Relaxed crystal structures

NaGaBr3 (R-3), relaxed in r2SCAN:
{"group": "R-3", "cell": {"a": 6.942, "c": 22.262}, "sites": [["Na", "6c", 0, 0, 0.1667], ["Ga", "6c", 0, 0, 0.4469], ["Br", "18f", 0.3329, 0.9933, 0.0782]]}

LiGeBr3 (R-3), relaxed in PBE:
{"group": "R-3", "cell": {"a": 7.106, "c": 19.408}, "sites": [["Li", "6c", 0, 0, 0.1494], ["Ge", "6c", 0, 0, 0.3289], ["Br", "18f", 0.0312, 0.3603, 0.9139]]}

NaGeBr3 (R-3), relaxed in r2SCAN:
{"group": "R-3", "cell": {"a": 7.409, "c": 20.366}, "sites": [["Na", "6c", 0, 0, 0.1417], ["Ge", "6c", 0, 0, 0.3195], ["Br", "18f", 0.0387, 0.3815, 0.9159]]}

LiSnCl3 (R-3), relaxed in PBE:
{"group": "R-3", "cell": {"a": 7.039, "c": 18.417}, "sites": [["Li", "6c", 0, 0, 0.1503], ["Sn", "6c", 0, 0, 0.3463], ["Cl", "18f", 0.0561, 0.3574, 0.9137]]}

TlGeBr3 (R-3), relaxed in PBE:
{"group": "R-3", "cell": {"a": 7.99, "c": 22.101}, "sites": [["Tl", "6c", 0, 0, 0.1351], ["Ge", "6c", 0, 0, 0.315], ["Br", "18f", 0.0441, 0.4152, 0.9192]]}

AgGeCl3 (R-3), relaxed in PBE:
{"group": "R-3", "cell": {"a": 7.068, "c": 18.997}, "sites": [["Ag", "6c", 0, 0, 0.1308], ["Ge", "6c", 0, 0, 0.3225], ["Cl", "18f", 0.0487, 0.3772, 0.9158]]}

TlGeCl3 (R-3), relaxed in PBE:
{"group": "R-3", "cell": {"a": 7.941, "c": 20.648}, "sites": [["Tl", "6c", 0, 0, 0.1308], ["Ge", "6c", 0, 0, 0.3187], ["Cl", "18f", 0.0747, 0.419, 0.9219]]}

TlGeBr3 (R-3), relaxed in r2SCAN:
{"group": "R-3", "cell": {"a": 7.709, "c": 21.905}, "sites": [["Tl", "6c", 0, 0, 0.1272], ["Ge", "6c", 0, 0, 0.3054], ["Br", "18f", 0.0236, 0.4402, 0.9099]]}
